Relaxed point defects in Sr2GeO4 (Pna21)

Each is one defect in a periodic cell, named by the atoms that it adds and removes. Nearby atoms may have rearranged, and its site needn't be the most stable one. Unless it was free, the lattice is the bulk crystal's, which may come from another functional.

One interstitial Mn atom (Ge16MnO64Sr32, charge +3, atomic moments summing to 3.8 μB), loosely relaxed in r2SCAN:
113
Lattice="0 5.8771 -9.9356 0 -5.8771 -9.9356 -14.3065 0 0" pbc="T T T"
O -11.374 0.754 -18.505
O -6.701 0.128 -17.629
Sr -8.947 1.266 -17.172
O -0.261 -0.27 -16.991
Sr -12.333 0.398 -16.387
O -3.632 -0.011 -16.255
Sr -5.441 1.768 -16.231
O -10.083 -0.282 -15.52
Ge -10.839 -1.836 -14.997
Ge -3.815 -1.28 -15.036
O -0.428 2.323 -15.017
Sr -7.737 -1.678 -14.896
Sr -0.692 -1.607 -14.825
O -7.865 1.708 -14.836
O -5.389 -1.971 -14.65
O -12.54 -1.427 -14.749
O -12.376 1.822 -14.237
O -5.247 0.897 -13.82
O -2.874 -0.859 -13.564
O -9.993 -2.214 -13.489
Sr -10.005 1.189 -13.455
Sr -3.053 1.688 -13.487
Ge -6.894 1.316 -13.381
Ge -13.988 1.694 -13.443
O -0.113 0.096 -12.915
O -7.652 -0.16 -12.712
O -0.248 -2.914 -12.377
O -7.049 -3.246 -12.268
Sr -12.423 -1.62 -12.201
Sr -5.33 -1.364 -12.172
O -7.079 2.633 -12.23
O -0.103 2.858 -12.206
Sr -5.331 4.506 -12.15
Sr -12.473 4.459 -12.113
O -3.506 -2.975 -11.313
Sr -1.745 -1.178 -11.275
O -10.704 -0.023 -11.309
O -3.527 2.864 -11.331
Sr -8.827 -1.779 -11.246
Sr -8.828 4.116 -11.248
Sr -1.789 4.678 -11.194
O -11.379 2.696 -10.815
O -11.456 -3.18 -10.59
O -4.228 0.169 -10.635
Ge -3.355 -4.224 -10.064
Ge -10.507 1.278 -10.121
Ge -3.349 1.621 -10.084
Ge -10.511 -4.609 -10.045
Sr -13.725 -4.399 -10.032
Sr -13.697 1.536 -9.987
Sr -6.509 -4.29 -9.939
O -6.519 -1.735 -9.883
O -13.671 -1.099 -9.873
Sr -6.498 1.617 -9.914
O -6.49 4.193 -9.89
O -1.725 0.993 -9.768
O -13.629 4.833 -9.778
O -1.741 -4.844 -9.692
O -8.918 -3.938 -9.71
O -8.926 1.955 -9.743
O -1.896 -1.999 -8.779
O -9.087 -0.895 -8.813
O -1.921 3.898 -8.811
O -9.073 4.924 -8.803
Sr -11.369 -1.591 -8.658
Sr -11.271 3.992 -8.668
O -4.257 -3.762 -8.585
O -11.452 0.955 -8.634
O -4.211 2.073 -8.579
Sr -4.226 -1.213 -8.498
Sr -4.231 4.654 -8.49
Ge -7.433 -1.353 -8.402
Ge -0.294 -1.434 -8.393
Ge -7.411 4.525 -8.4
Ge -0.297 4.383 -8.346
O -13.788 2.901 -7.753
O -6.634 0.092 -7.715
O -13.741 -2.91 -7.641
O -7.323 -2.682 -7.252
Sr -8.919 1.323 -7.251
Sr -1.868 1.694 -7.281
O -7.168 3.17 -7.304
Sr -1.92 -4.204 -7.228
O -0.114 -0.176 -7.19
O -11.227 -2.833 -6.384
O -10.637 2.913 -6.395
Sr -12.556 1.302 -6.308
Sr -5.374 1.734 -6.291
O -3.513 -0.038 -6.249
Mn -13.097 -2.952 -5.848
O -3.102 -2.78 -5.67
O -10.178 -0.157 -5.703
O -2.952 3.138 -5.68
Ge -10.962 -1.582 -5.085
Ge -3.897 -1.3 -5.058
Sr -7.779 -1.603 -4.964
Sr -0.915 -0.959 -4.907
O -7.761 1.622 -4.944
O -0.62 1.586 -4.905
O -12.714 -1.25 -4.806
O -5.49 -1.934 -4.705
O -5.185 0.864 -3.876
O -12.266 1.645 -3.767
O -10.094 -2.11 -3.654
O -2.966 -0.918 -3.557
Sr -9.927 1.172 -3.48
Ge -6.831 1.292 -3.454
Sr -3.006 1.709 -3.523
Ge -13.973 1.576 -3.392
O -7.617 -0.157 -2.755
O -0.126 0.113 -2.52
O -10.644 0.008 -1.344
O -4.204 0.185 -0.691

One interstitial Mn atom (Ge16MnO64Sr32, charge +1, atomic moments summing to 3.9 μB), loosely relaxed in r2SCAN:
113
Lattice="0 5.8771 -9.9356 0 -5.8771 -9.9356 -14.3065 0 0" pbc="T T T"
O -11.443 0.759 -18.544
O -6.718 0.162 -17.657
O -0.083 -0.283 -17.249
Sr -9.001 1.344 -17.177
O -3.61 0.007 -16.26
Sr -12.491 0.92 -16.22
Sr -5.429 1.765 -16.229
O -10.158 -0.184 -15.601
Ge -10.94 -1.698 -15.03
Ge -3.827 -1.255 -15.038
Sr -7.786 -1.571 -14.935
Sr -0.688 -1.382 -14.919
O -0.687 1.142 -14.864
O -7.795 1.648 -14.869
O -5.43 -1.89 -14.687
O -12.599 -1.179 -14.734
O -5.188 0.94 -13.802
O -12.337 1.887 -13.842
O -10.021 3.726 -13.558
O -10.029 -2.057 -13.533
O -2.904 -0.9 -13.541
Sr -2.916 1.682 -13.476
Sr -10.048 1.185 -13.447
Ge -6.846 1.337 -13.385
Ge -14.025 1.588 -13.442
O -7.598 -0.116 -12.663
O -0.418 3.065 -12.693
O -0.379 -2.797 -12.587
O -14.239 0.273 -12.281
O -7.059 2.703 -12.294
O -7.055 -3.202 -12.219
Sr -12.474 -1.562 -12.2
Sr -5.314 -1.331 -12.18
Sr -12.445 4.275 -12.229
O -3.555 -2.959 -11.289
Sr -8.831 -1.736 -11.256
Sr -1.759 -1.143 -11.286
O -3.531 2.918 -11.311
Sr -8.863 4.134 -11.264
O -10.694 -0.007 -11.244
Sr -1.774 4.711 -11.206
O -11.504 -3.218 -10.67
O -4.193 0.219 -10.654
O -11.332 2.741 -10.723
Ge -10.55 -4.623 -10.085
Ge -10.474 1.307 -10.073
Sr -13.66 1.453 -10.082
Ge -3.331 1.676 -10.063
Sr -13.671 -4.609 -9.966
Ge -3.363 -4.187 -10.025
Sr -6.52 -4.236 -9.911
O -6.494 -1.676 -9.876
O -13.668 -1.086 -9.888
Sr -6.482 1.643 -9.95
O -6.509 4.206 -9.899
O -13.686 4.567 -9.932
O -1.75 -4.829 -9.709
O -8.967 -3.917 -9.738
O -1.717 1.044 -9.716
O -8.87 1.955 -9.749
O -1.987 -1.963 -8.886
Sr -11.284 -1.628 -8.753
O -9.049 -0.852 -8.839
O -1.972 3.89 -8.819
O -9.108 4.942 -8.83
O -11.396 0.948 -8.581
O -4.251 2.091 -8.582
Sr -11.362 4.096 -8.57
O -4.26 -3.724 -8.539
Ge -0.353 -1.52 -8.497
Sr -4.25 -1.164 -8.523
Sr -4.246 4.661 -8.487
Ge -7.414 -1.301 -8.391
Ge -0.298 4.252 -8.427
Ge -7.442 4.56 -8.422
O -13.848 -3.057 -7.867
O -13.865 2.77 -7.756
O -6.64 0.156 -7.71
O -7.265 -2.652 -7.272
O -7.212 3.229 -7.295
Sr -1.817 -4.239 -7.17
Sr -8.934 1.362 -7.224
Sr -1.849 1.609 -7.217
O -0.161 -0.407 -7.121
O -10.825 -2.886 -6.414
Mn -13.128 -2.063 -6.386
O -3.6 -0.017 -6.312
Sr -12.567 1.24 -6.327
Sr -5.4 1.792 -6.284
O -10.709 2.956 -6.347
O -2.979 3.159 -5.705
O -9.946 -0.189 -5.601
O -2.839 -2.672 -5.55
Ge -10.809 -1.654 -5.131
Ge -3.816 -1.251 -5.063
Sr -7.737 -1.628 -4.92
O -0.646 1.428 -4.925
O -7.78 1.762 -4.913
O -5.4 -1.933 -4.753
O -12.515 -1.099 -4.841
Sr -0.838 -1.102 -4.636
O -5.196 0.97 -3.868
O -12.305 1.879 -3.86
O -2.995 -0.757 -3.528
Sr -9.999 1.263 -3.521
Sr -2.956 1.805 -3.526
Ge -6.851 1.366 -3.444
Ge -13.989 1.643 -3.433
O -7.609 -0.111 -2.77
O -14.285 0.211 -2.431
Sr -5.311 -1.302 -2.23
O -10.685 0.008 -1.403
O -4.257 0.23 -0.628

One interstitial Mn atom (Ge16MnO64Sr32, charge -1, atomic moments summing to 3.6 μB), loosely relaxed in r2SCAN:
113
Lattice="0 5.8771 -9.9356 0 -5.8771 -9.9356 -14.3065 0 0" pbc="T T T"
O -11.267 0.721 -18.492
O -6.577 0.03 -17.712
Sr -8.859 1.143 -17.222
O -0.179 -0.294 -17.079
Sr -12.377 0.69 -16.268
O -3.576 0.008 -16.206
Sr -5.378 1.737 -16.18
O -10.078 -0.292 -15.5
Ge -10.908 -1.81 -14.997
Ge -3.843 -1.241 -14.983
Sr -7.828 -1.666 -14.882
O -7.701 1.508 -14.9
Sr -0.706 -1.405 -14.846
O -5.465 -1.855 -14.672
O -12.567 -1.294 -14.662
O -0.803 1.093 -14.72
O -12.467 1.967 -14.089
O -5.139 0.959 -13.718
Sr -10.085 1.413 -13.629
O -10.01 -2.311 -13.542
O -2.92 -0.965 -13.461
Ge -6.837 1.244 -13.371
Ge -14.052 1.597 -13.383
Sr -2.889 1.697 -13.413
O -7.531 -0.236 -12.665
O -0.499 3.063 -12.681
O -0.288 -2.784 -12.427
O -7.19 2.607 -12.308
Sr -12.582 4.399 -12.325
O -7.031 -3.273 -12.243
Sr -12.386 -1.599 -12.15
O -14.068 0.287 -12.183
Sr -5.4 4.526 -12.166
Sr -5.291 -1.371 -12.148
O -10.594 0.036 -11.475
Sr -8.854 -1.829 -11.306
O -3.637 2.944 -11.302
Sr -8.933 4.103 -11.311
O -3.482 -2.94 -11.197
Sr -1.797 4.703 -11.194
Sr -1.611 -1.203 -11.076
O -11.416 2.711 -10.829
O -11.348 -3.173 -10.579
O -4.371 0.23 -10.565
Ge -10.524 1.273 -10.211
Ge -10.469 -4.655 -10.069
Ge -3.446 1.677 -10.087
Ge -3.316 -4.211 -9.969
Sr -6.564 1.556 -9.956
Sr -13.669 -4.276 -9.883
Sr -6.449 -4.227 -9.887
O -6.476 -1.697 -9.941
O -1.817 1.076 -9.874
O -6.474 4.094 -9.941
O -13.68 4.892 -9.929
O -8.847 -4.028 -9.783
Sr -13.689 1.275 -9.838
O -8.948 1.948 -9.788
O -1.712 -4.822 -9.602
O -13.657 -1.408 -9.641
O -9.04 -0.96 -8.876
O -9.044 4.864 -8.865
O -1.894 3.913 -8.807
O -11.393 0.822 -8.717
Sr -11.352 4.056 -8.698
O -1.883 -1.908 -8.623
O -4.232 -3.755 -8.503
Sr -11.286 -1.758 -8.522
Sr -4.196 -1.217 -8.46
O -4.254 2.134 -8.548
Ge -7.386 4.46 -8.46
Sr -4.206 4.687 -8.464
Ge -7.39 -1.383 -8.448
Ge -0.231 4.402 -8.442
Ge -0.263 -1.389 -8.022
O -13.625 2.988 -7.867
O -6.67 0.079 -7.71
O -13.365 -3.434 -7.569
O -0.12 0.362 -7.648
O -7.106 -2.787 -7.424
Sr -9.016 1.304 -7.295
Sr -1.932 1.815 -7.312
O -7.226 3.132 -7.318
Sr -1.748 -4.175 -7.081
O -10.725 2.948 -6.416
Sr -12.591 1.251 -6.306
Sr -5.431 1.756 -6.28
O -9.919 -2.984 -6.183
O -3.552 -0.02 -6.233
Mn -13.253 -2.263 -6.119
O -10.289 -0.144 -5.818
O -3.065 3.155 -5.674
O -3.067 -2.728 -5.531
Ge -11.006 -1.764 -5.399
Sr -7.954 -1.775 -5.115
Ge -3.975 -1.263 -5.026
O -7.818 1.645 -4.954
O -0.718 1.692 -4.917
O -5.593 -1.871 -4.79
O -13.085 -0.938 -4.809
Sr -1.093 -0.854 -4.792
O -5.228 0.955 -3.87
O -12.339 1.774 -3.753
O -10.295 -1.879 -3.692
Sr -10.067 0.978 -3.611
O -3.151 -0.818 -3.483
Ge -6.907 1.283 -3.464
Sr -3.019 1.822 -3.469
Ge -14.047 1.672 -3.413
O -7.672 -0.191 -2.807
O -0.281 0.253 -2.523
O -10.719 -0.021 -1.362
O -4.207 0.226 -0.638

One interstitial Mn atom (Ge16MnO64Sr32, charge -3, atomic moments summing to 3.8 μB), loosely relaxed in r2SCAN:
113
Lattice="0 5.8771 -9.9356 0 -5.8771 -9.9356 -14.3065 0 0" pbc="T T T"
O -11.545 0.421 -18.633
O -6.52 0.122 -17.742
O -14.279 -0.083 -17.462
Sr -8.786 1.279 -17.14
Sr -12.338 1.355 -16.466
O -3.478 -0.117 -16.222
Sr -5.273 1.662 -16.137
O -9.959 -0.094 -15.442
Ge -10.902 -1.562 -15.026
Ge -3.763 -1.332 -14.968
Sr -0.568 -1.328 -14.999
O -0.633 1.334 -14.992
O -7.615 1.72 -14.93
Sr -7.837 -1.679 -14.719
O -12.524 -0.936 -14.75
O -5.42 -1.814 -14.635
O -12.337 2.004 -13.874
O -5.157 0.99 -13.577
O -10.094 -2.158 -13.528
O -2.865 -0.84 -13.508
Ge -13.985 1.552 -13.517
Sr -2.841 1.705 -13.459
Ge -6.863 1.353 -13.366
Sr -10.112 1.412 -13.241
O -0.548 -2.879 -12.73
O -7.671 -0.085 -12.673
O -0.393 2.953 -12.643
O -14.297 0.159 -12.481
Sr -12.515 -1.686 -12.305
O -7.23 2.698 -12.286
O -7.051 -3.109 -12.247
Sr -12.354 4.282 -12.166
Sr -5.357 -1.278 -12.134
Sr -5.324 4.443 -12.095
O -3.673 -3.005 -11.272
Sr -1.811 -1.228 -11.277
O -10.936 -0.017 -11.314
O -3.517 2.852 -11.293
Sr -1.702 4.613 -11.226
Sr -8.974 -1.746 -11.129
Sr -8.905 4.197 -11.137
O -11.096 2.608 -10.933
O -11.52 -3.219 -10.62
O -4.187 0.149 -10.546
Sr -13.661 1.451 -10.31
Ge -3.295 -4.305 -10.122
O -13.955 -1.126 -10.018
Ge -10.433 1.131 -9.958
Ge -3.355 1.638 -10.012
O -1.628 -4.786 -9.917
Sr -13.579 -4.721 -9.89
Ge -10.542 -4.57 -9.903
O -8.843 -4.074 -9.869
O -6.783 -1.37 -9.9
Sr -6.643 1.408 -9.902
Sr -6.442 -4.033 -9.823
O -6.456 4.015 -9.812
O -13.646 4.124 -9.837
O -1.692 1.115 -9.732
O -8.959 2.133 -9.547
O -9.635 -0.339 -9.087
Sr -11.81 -1.464 -8.93
O -2.094 -1.949 -8.782
O -1.963 4.01 -8.759
O -11.772 1.233 -8.694
O -9.017 4.961 -8.675
O -4.067 -4.07 -8.555
Sr -11.24 3.889 -8.646
Ge -0.427 -1.552 -8.46
O -4.209 2.094 -8.513
Sr -4.245 4.701 -8.509
Sr -4.371 -1.277 -8.41
Ge -7.356 4.508 -8.352
Ge -0.277 4.251 -8.316
Ge -7.417 -1.386 -8.114
O -10.604 -3.18 -7.862
O -13.895 -3.022 -7.881
O -6.248 -2.702 -7.669
O -6.592 0.225 -7.678
Sr -1.803 -4.28 -7.304
O -0.104 -0.308 -7.253
Mn -9.645 -1.61 -7.238
Sr -1.846 1.557 -7.171
Sr -8.882 1.442 -7.134
O -14.119 3.007 -7.138
O -7.176 3.289 -7.09
O -3.6 -0.072 -6.266
Sr -12.566 1.207 -6.292
O -10.717 3.061 -6.333
Sr -5.377 1.767 -6.225
O -10.199 -0.124 -5.81
O -2.969 -2.822 -5.667
O -2.971 3.032 -5.555
Ge -11.055 -1.742 -5.128
Ge -3.776 -1.345 -5.05
Sr -0.552 -1.378 -4.945
O -0.708 1.087 -4.849
O -7.818 1.601 -4.805
Sr -7.794 -1.596 -4.733
O -5.38 -1.931 -4.629
O -12.538 -0.79 -4.558
O -12.434 2.06 -3.864
O -5.182 0.987 -3.804
O -2.813 -0.955 -3.588
O -10.048 -1.808 -3.527
Sr -10.213 1.077 -3.527
Sr -2.888 1.614 -3.485
Ge -14.046 1.52 -3.416
Ge -6.839 1.346 -3.331
O -7.499 -0.117 -2.571
O -14.179 0.203 -2.243
O -10.707 0.079 -1.301
O -4.077 0.081 -0.788

One interstitial Mn atom (Ge16MnO64Sr32, charge +5, atomic moments summing to 3.8 μB), loosely relaxed in r2SCAN:
113
Lattice="0 5.8771 -9.9356 0 -5.8771 -9.9356 -14.3065 0 0" pbc="T T T"
O -11.529 0.661 -18.552
O -6.643 0.522 -17.903
O -0.147 -0.278 -17.28
Sr -9.064 1.353 -17.15
Sr -1.831 1.557 -16.99
O -3.689 0.006 -16.287
Sr -12.592 1.145 -16.295
Sr -5.276 1.842 -15.822
O -10.11 -0.252 -15.682
Ge -10.933 -1.709 -15.048
Ge -3.8 -1.226 -15.01
Sr -0.658 -1.346 -14.941
O -0.617 1.209 -14.854
Sr -7.79 -1.61 -14.821
O -7.707 1.533 -14.808
O -12.556 -1.079 -14.711
O -5.411 -1.823 -14.615
O -12.302 1.921 -13.866
O -2.847 -0.797 -13.562
O -5.131 1.007 -13.569
O -10.048 3.643 -13.589
O -10.055 -2.019 -13.522
Sr -10.074 1.089 -13.506
Ge -13.974 1.599 -13.404
Ge -6.836 1.312 -13.252
Sr -2.811 1.734 -13.341
O -0.446 -2.769 -12.746
O -0.368 3.093 -12.733
O -7.543 -0.113 -12.468
O -7.371 -3.237 -12.443
O -7.077 2.765 -12.285
Sr -12.517 -1.589 -12.166
O -14.182 0.318 -12.224
Sr -12.425 4.329 -12.179
Sr -5.299 -1.405 -12.133
O -3.434 -2.898 -11.35
Sr -8.931 -1.702 -11.279
Sr -1.681 -1.144 -11.334
O -10.711 -0.006 -11.255
Sr -9.032 3.897 -11.322
Sr -1.581 4.62 -11.294
O -3.522 3.038 -11.221
Sr -7.624 -4.995 -10.678
O -11.834 -3.297 -10.617
O -4.371 0.332 -10.623
O -11.32 2.749 -10.646
O -5.119 -4.698 -10.054
Ge -10.746 -4.587 -10.086
Ge -10.507 1.268 -10.045
Ge -3.374 1.725 -10.041
Sr -6.465 1.755 -9.952
Ge -3.409 -3.814 -9.875
O -13.765 -1.237 -9.888
Sr -13.7 1.297 -9.91
O -6.375 4.343 -9.938
O -13.633 4.594 -9.924
Sr -13.876 -4.606 -9.837
O -6.338 -2.226 -9.734
O -1.855 0.886 -9.683
O -8.893 1.922 -9.688
O -2.332 -5.176 -9.599
O -9.285 -3.665 -9.613
O -2.011 -2.319 -9.003
O -8.917 5.137 -8.957
O -1.844 3.716 -8.882
O -8.933 -0.944 -8.802
Mn -5.952 -3.77 -8.723
Sr -11.338 -1.764 -8.609
O -11.39 0.798 -8.565
Sr -3.995 4.72 -8.564
O -4.235 2.142 -8.528
Sr -11.286 4.089 -8.48
Ge -7.289 4.695 -8.46
Ge -0.376 -1.701 -8.448
Ge -7.301 -1.357 -8.412
Sr -4.008 -0.801 -8.415
Ge -0.213 4.213 -8.428
O -4.279 -3.303 -8.25
O -6.449 0.083 -7.885
O -13.944 -3.142 -7.719
O -13.744 2.787 -7.697
O -7.001 -2.815 -7.371
O -0.299 -0.368 -7.305
Sr -8.927 1.286 -7.233
Sr -1.773 1.668 -7.181
O -7.09 3.474 -7.245
O -10.786 -2.93 -6.424
Sr -12.564 1.115 -6.331
Sr -5.309 1.878 -6.277
O -10.684 2.871 -6.285
O -3.489 0.067 -6.19
O -9.976 -0.29 -5.66
O -2.955 3.199 -5.687
O -2.912 -2.715 -5.512
Ge -10.92 -1.722 -5.14
O -7.664 1.655 -5.126
Sr -0.641 -1.298 -4.968
Ge -3.752 -1.211 -4.999
Sr -7.813 -1.706 -4.862
O -0.576 1.257 -4.938
O -12.518 -1.057 -4.774
O -5.405 -1.778 -4.737
O -12.318 2.009 -3.907
O -5.124 1.073 -3.75
Sr -10.008 1.276 -3.688
Ge -6.835 1.345 -3.6
Sr -2.818 1.774 -3.578
O -2.909 -0.791 -3.471
Ge -13.986 1.633 -3.444
O -7.582 -0.158 -2.908
Sr -5.277 -1.3 -2.287
O -14.184 0.319 -2.289
O -10.402 0.13 -1.455

One interstitial Mn atom (Ge16MnO64Sr32, charge -2, atomic moments summing to 2.8 μB), loosely relaxed in r2SCAN:
113
Lattice="0 5.8771 -9.9356 0 -5.8771 -9.9356 -14.3065 0 0" pbc="T T T"
O -11.504 0.463 -18.664
O -6.515 0.099 -17.748
O -14.259 -0.071 -17.475
Sr -8.76 1.25 -17.176
Sr -12.339 1.332 -16.482
O -3.474 -0.109 -16.227
Sr -5.278 1.658 -16.135
O -9.975 -0.084 -15.486
Ge -10.906 -1.547 -15.035
Ge -3.757 -1.324 -14.969
Sr -0.571 -1.318 -14.991
O -0.604 1.351 -14.999
O -7.632 1.683 -14.927
Sr -7.82 -1.631 -14.754
O -12.52 -0.905 -14.744
O -5.41 -1.818 -14.63
O -12.301 2.086 -13.976
O -5.155 0.97 -13.59
O -10.088 -2.103 -13.529
O -2.849 -0.829 -13.511
Ge -13.938 1.588 -13.541
Sr -2.837 1.711 -13.462
Ge -6.857 1.342 -13.363
Sr -10.118 1.334 -13.218
O -0.531 -2.861 -12.721
O -7.663 -0.094 -12.656
O -0.346 2.981 -12.653
O -14.215 0.203 -12.484
Sr -12.517 -1.686 -12.311
O -7.217 2.694 -12.297
O -7.033 -3.139 -12.184
Sr -5.354 -1.292 -12.136
Sr -12.376 4.274 -12.122
Sr -5.325 4.449 -12.09
O -3.657 -3.003 -11.284
Sr -1.814 -1.219 -11.266
O -10.914 -0.057 -11.262
O -3.523 2.839 -11.289
Sr -8.886 4.144 -11.157
Sr -1.71 4.618 -11.219
Sr -8.964 -1.756 -11.136
O -11.121 2.571 -10.918
O -11.489 -3.251 -10.656
O -4.244 0.131 -10.51
Sr -13.676 1.45 -10.288
Ge -3.311 -4.287 -10.107
Ge -10.522 -4.633 -10.003
O -13.954 -1.119 -10.015
Ge -3.382 1.617 -10.01
O -1.65 -4.786 -9.879
Sr -13.601 -4.699 -9.879
O -8.859 -4.071 -9.858
Ge -10.436 1.117 -9.922
Sr -6.644 1.38 -9.865
Sr -6.452 -4.038 -9.803
O -6.869 -1.383 -9.83
O -6.461 3.997 -9.835
O -13.631 4.135 -9.827
O -1.715 1.097 -9.749
O -8.956 2.112 -9.553
Sr -11.784 -1.483 -8.99
O -9.625 -0.353 -8.996
O -2.097 -1.931 -8.761
O -1.955 3.999 -8.76
O -11.771 1.224 -8.663
O -9.015 4.947 -8.701
O -4.108 -3.983 -8.557
Sr -11.244 3.892 -8.638
Ge -0.424 -1.539 -8.452
O -4.233 2.077 -8.507
Sr -4.243 4.668 -8.501
Sr -4.438 -1.321 -8.368
Ge -7.352 4.492 -8.376
Ge -0.274 4.256 -8.313
Ge -7.57 -1.4 -8.083
O -13.864 -3.006 -7.888
O -10.532 -3.121 -7.765
O -6.418 -2.739 -7.604
O -6.707 0.171 -7.588
Sr -1.805 -4.263 -7.298
O -0.104 -0.3 -7.239
Sr -1.863 1.556 -7.176
Sr -8.889 1.472 -7.124
O -14.118 3.017 -7.131
O -7.172 3.277 -7.112
Mn -9.835 -1.624 -7.024
O -3.626 -0.07 -6.262
Sr -12.603 1.23 -6.295
O -10.734 3.055 -6.321
Sr -5.399 1.758 -6.208
O -2.947 -2.806 -5.658
O -10 -0.152 -5.701
O -2.967 3.041 -5.56
Ge -11.042 -1.702 -5.027
Ge -3.773 -1.34 -5.039
Sr -0.562 -1.371 -4.937
Sr -7.757 -1.622 -4.751
O -0.689 1.091 -4.839
O -7.806 1.7 -4.786
O -5.367 -1.953 -4.622
O -12.505 -0.777 -4.534
O -12.422 2.062 -3.867
O -5.189 0.971 -3.793
O -2.808 -0.944 -3.579
O -10.058 -1.941 -3.508
Sr -10.164 1.167 -3.532
Sr -2.892 1.628 -3.49
Ge -14.037 1.534 -3.404
Ge -6.841 1.352 -3.323
O -7.537 -0.134 -2.632
O -14.167 0.22 -2.225
O -10.667 0.03 -1.379
O -4.101 0.094 -0.748

One interstitial Mn atom (Ge16MnO64Sr32, atomic moments summing to 2.9 μB), loosely relaxed in r2SCAN:
113
Lattice="0 5.8771 -9.9356 0 -5.8771 -9.9356 -14.3065 0 0" pbc="T T T"
O -11.396 0.768 -18.537
O -6.579 0.062 -17.753
O 0.001 -0.207 -17.276
Sr -8.85 1.184 -17.252
Sr -1.803 1.655 -17.068
O -3.568 0.009 -16.257
Sr -12.398 1.07 -16.233
Sr -5.383 1.753 -16.215
O -10.089 -0.21 -15.588
Ge -10.937 -1.69 -15.027
Ge -3.82 -1.253 -15.042
Sr -7.815 -1.637 -14.909
Sr -0.646 -1.381 -14.899
O -7.703 1.565 -14.925
O -0.712 1.158 -14.846
O -5.437 -1.86 -14.705
O -12.562 -1.072 -14.725
O -5.136 0.962 -13.752
O -12.378 1.956 -13.834
O -10.036 -2.156 -13.553
Sr -10.033 1.321 -13.566
O -2.89 -0.937 -13.537
Ge -6.825 1.291 -13.404
Ge -14.052 1.613 -13.427
Sr -2.89 1.671 -13.428
O -7.549 -0.183 -12.702
O -0.5 3.074 -12.694
O -0.368 -2.733 -12.546
O -14.236 0.305 -12.251
O -7.142 2.627 -12.302
Sr -12.479 4.312 -12.324
O -7.038 -3.235 -12.246
Sr -12.448 -1.554 -12.183
Sr -5.293 -1.354 -12.197
Sr -5.393 4.529 -12.17
O -10.635 0.057 -11.377
O -3.523 -2.98 -11.258
Sr -8.858 -1.765 -11.319
O -3.545 2.896 -11.268
Sr -8.927 4.123 -11.324
Sr -1.726 -1.156 -11.238
Sr -1.808 4.706 -11.165
O -11.322 2.773 -10.757
O -4.116 0.162 -10.653
O -11.479 -3.148 -10.581
Ge -10.533 -4.59 -10.092
Ge -10.472 1.314 -10.142
Sr -13.644 1.488 -10.063
Ge -3.331 -4.222 -10.006
O -6.442 -1.603 -9.958
Sr -6.505 1.552 -9.998
Ge -3.319 1.644 -10.039
Sr -13.645 -4.624 -9.944
Sr -6.472 -4.18 -9.9
O -6.474 4.074 -9.935
O -13.684 4.545 -9.924
O -8.913 -3.958 -9.801
O -13.635 -1.063 -9.821
O -8.874 1.95 -9.759
O -1.695 1.048 -9.668
O -1.72 -4.843 -9.65
O -9.01 -0.885 -8.908
O -9.054 4.9 -8.871
O -1.897 -2.019 -8.794
O -1.958 3.919 -8.764
O -11.401 0.935 -8.656
Sr -11.21 -1.664 -8.567
O -4.25 2.025 -8.559
Sr -11.34 4.118 -8.597
O -4.216 -3.726 -8.531
Ge -7.376 -1.333 -8.462
Sr -4.205 -1.197 -8.496
Ge -7.395 4.478 -8.473
Sr -4.255 4.624 -8.474
Ge -0.275 -1.515 -8.414
Ge -0.278 4.287 -8.399
O -6.654 0.109 -7.701
O -13.876 2.807 -7.693
O -13.652 -2.907 -7.639
O -7.105 -2.76 -7.469
Sr -8.97 1.334 -7.254
O -7.22 3.187 -7.293
Sr -1.848 1.63 -7.186
O -0.184 -0.4 -7.028
O -10.069 -2.987 -6.37
O -10.728 2.986 -6.376
O -3.587 -0.038 -6.261
Sr -12.534 1.269 -6.294
Sr -5.427 1.759 -6.282
Mn -13.138 -1.73 -6.131
O -10.155 -0.203 -5.77
O -3.027 3.149 -5.732
O -3.004 -2.72 -5.532
Ge -10.976 -1.792 -5.36
Sr -7.938 -1.742 -5.123
Ge -3.949 -1.269 -5.034
O -7.835 1.7 -4.933
O -5.562 -1.896 -4.795
O -0.778 1.516 -4.843
O -12.94 -0.664 -4.676
Sr -1.031 -1.02 -4.596
O -5.236 0.963 -3.886
O -12.364 2.018 -3.827
O -10.175 -1.993 -3.706
Sr -10.098 1.085 -3.637
O -3.149 -0.811 -3.472
Ge -6.905 1.312 -3.461
Sr -3.014 1.818 -3.523
Ge -14.032 1.674 -3.401
O -7.659 -0.162 -2.799
O -0.068 0.298 -2.334
O -10.749 0.043 -1.398
O -4.228 0.2 -0.618
